Sr4CaCdP2Bi2 (P4/mmm)

This crystal was derived from Sr2CaNAs (Imma; itself a constructed crystal) by replacing As by Bi, then making a 1 + 1 superlattice of Ca and Cd (001) planes, then replacing N by P.

PBEsol: plane-wave DFT (VASP), gave the structure
SevenNet-l3i5: machine-learned potential, relaxed for itself
r2SCAN: meta-GGA DFT (VASP), relaxed for itself

Computing times, on virtual CPUs of a shared Intel Xeon server
Method | k-points | One run
PBEsol (VASP) | 5×5×3 | 4.5 min on 1 CPU
r2SCAN (VASP) | 5×5×3 | 3.6 min on 2 CPUs
r2SCAN0 (VASP) | 3×3×2 | 3.8 min on 16 CPUs
SevenNet-l3i5 | n/a | under 1 s on 1 CPU
One run is the wall time to compute the 10-atom cell from scratch, at fixed geometry with those k-points, plus any analysis of its bands, orbitals and charges, which differs between methods.

A machine-learned potential finds that this structure, once disturbed, distorts and gains at least 56 meV per atom. The formation energy's elemental references include orthorhombic P.

data_Sr4CaCdP2Bi2
_symmetry_space_group_name_H-M 'P4/mmm'
_symmetry_Int_Tables_number 123
_cell_length_a 5.747
_cell_length_b 5.747
_cell_length_c 10.112
_cell_angle_alpha 90
_cell_angle_beta 90
_cell_angle_gamma 90
loop_
_atom_site_label
_atom_site_fract_x
_atom_site_fract_y
_atom_site_fract_z
P1 0 0 0.239
Cd1 0 0 0
Ca1 0 0 0.5
Bi1 0.5 0.5 0
Bi2 0.5 0.5 0.5
Sr1 0 0.5 0.2272

Property | PBEsol | SevenNet-l3i5 | r2SCAN
Formation energy (eV/atom) | −0.820 | −0.846 | −0.983
Volume per atom (Å³) | 33.40 | 34.94 | 34.57
Bulk modulus (GPa) | 37 | 43 | 36
Shear modulus (GPa) | 22 | 21 | 23
Debye temperature from elasticity (K) | 220 | 214 | 223

It has no band gap in PBEsol. The hybrid HSE06 in the program VASP has no result, as it failed a test of convergence.

At 0 K, PBEsol finds it unstable, with imaginary vibration at the zone centre (down to 49i cm⁻¹).